Relaxed structures: In0.25Al0.125Ga0.625As/InAs0.25P0.75 on InP(001)

Each layer is strained to the substrate's lattice, and an alloy is one quasirandom cell.

Bulk In0.25Al0.125Ga0.625As, strained in its (001) plane (2 Al, 16 As, 10 Ga and 4 In atoms), relaxed in r2SCAN+rVV10:
32
Lattice="8.3226 0 0 0 8.3226 0 0 0 11.2851" pbc="T T T"
Ga 0.014 4.182 0.675
Al 4.143 4.182 0.668
In 0.022 8.306 0.687
In 4.139 8.306 0.681
As 6.25 4.253 2.005
As 2.066 4.159 2.09
As 6.241 8.223 2.207
As 2.082 0.003 2.294
Ga 6.261 6.183 3.546
Al 2.059 2.129 3.559
In 6.263 2.133 3.553
Ga 2.065 6.191 3.552
As 4.164 6.134 4.882
As 0.094 2.086 5.044
As 4.065 2.186 4.957
As 0.001 6.225 4.965
Ga 0.015 4.172 6.368
Ga 4.146 4.177 6.361
Ga 0.015 8.304 6.389
In 4.148 8.305 6.372
As 2.081 4.178 7.733
As 6.241 4.163 7.708
As 6.333 0.002 7.838
As 1.991 8.316 7.863
Ga 2.065 2.134 9.148
Ga 6.258 2.131 9.143
Ga 2.066 6.198 9.141
Ga 6.259 6.196 9.135
As 0 2.186 10.526
As 4.162 2.175 10.501
As 0.011 6.14 10.497
As 4.151 6.151 10.472

A superlattice of the two layers (4 Al, 30 As, 13 Ga, 31 In and 18 P atoms), relaxed in r2SCAN:
96
Lattice="8.3226 0 0 0 8.3226 0 0 0 34.8938" pbc="T T T"
Ga 0.007 4.225 0.723
Al 4.149 4.183 0.708
In 0.027 8.264 0.74
In 4.135 8.31 0.71
As 2.068 4.166 2.125
As 6.246 4.263 2.051
As 6.234 8.217 2.238
As 2.089 8.321 2.333
Al 2.057 2.133 3.584
In 6.267 2.132 3.575
Ga 2.072 6.188 3.589
Ga 6.252 6.185 3.586
As 4.163 6.136 4.924
As 4.066 2.187 4.977
As 0.001 6.228 4.99
As 0.094 2.085 5.066
Ga 0.015 4.172 6.386
Ga 4.147 4.172 6.387
Ga 0.017 8.305 6.411
In 4.149 8.311 6.398
As 2.079 4.176 7.749
As 6.244 4.162 7.726
As 6.336 0.002 7.858
As 1.989 8.316 7.882
Ga 2.063 2.134 9.161
Ga 6.262 2.133 9.158
Ga 2.064 6.197 9.154
Ga 6.262 6.194 9.151
As 0.002 2.191 10.54
As 4.161 2.174 10.503
As 0.013 6.135 10.516
As 4.151 6.152 10.477
Al 4.142 4.181 11.945
Ga 0.02 4.179 11.986
In 0.022 8.31 11.973
In 4.14 8.308 11.965
As 6.233 4.248 13.287
As 2.091 4.155 13.389
As 6.241 8.231 13.486
As 2.083 0.006 13.571
In 6.239 2.135 14.843
Ga 2.079 6.199 14.831
Ga 6.244 6.184 14.812
Al 2.082 2.119 14.855
As 4.171 6.199 16.171
As 8.314 6.199 16.186
As 0.095 2.116 16.28
As 4.063 2.116 16.284
In 4.144 4.195 17.849
In 4.186 8.285 17.751
In 8.295 8.296 17.765
In 0.017 4.184 17.862
P 2.088 4.191 19.341
P 6.235 4.171 19.3
As 2.086 8.294 19.299
P 6.233 8.311 19.265
In 6.2 2.072 20.747
In 2.125 2.111 20.794
In 6.239 6.248 20.781
In 2.082 6.213 20.863
P 4.175 2.083 22.296
As 8.311 2.082 22.289
P 4.182 6.239 22.288
P 8.302 6.238 22.283
In 4.171 4.171 23.769
In 8.314 4.208 23.804
In 4.165 8.313 23.76
In 8.319 8.274 23.795
P 2.089 8.296 25.244
P 6.234 8.297 25.249
P 2.089 4.188 25.254
P 6.234 4.187 25.26
In 2.08 2.074 26.679
In 6.243 2.079 26.671
In 2.085 6.25 26.769
In 6.238 6.244 26.762
As 4.168 2.073 28.238
As 8.315 2.073 28.242
P 8.316 6.25 28.243
P 4.167 6.25 28.236
In 4.167 4.209 29.737
In 8.316 4.201 29.751
In 4.204 8.276 29.763
In 8.276 8.282 29.777
P 2.088 4.175 31.193
P 6.233 4.182 31.215
As 2.087 8.313 31.292
P 6.231 8.3 31.306
In 6.198 2.12 32.707
In 2.124 2.166 32.741
In 2.086 6.159 32.761
In 6.235 6.198 32.766
As 8.314 2.182 34.249
P 0.012 6.138 34.222
P 4.148 6.133 34.243
P 4.169 2.195 34.266
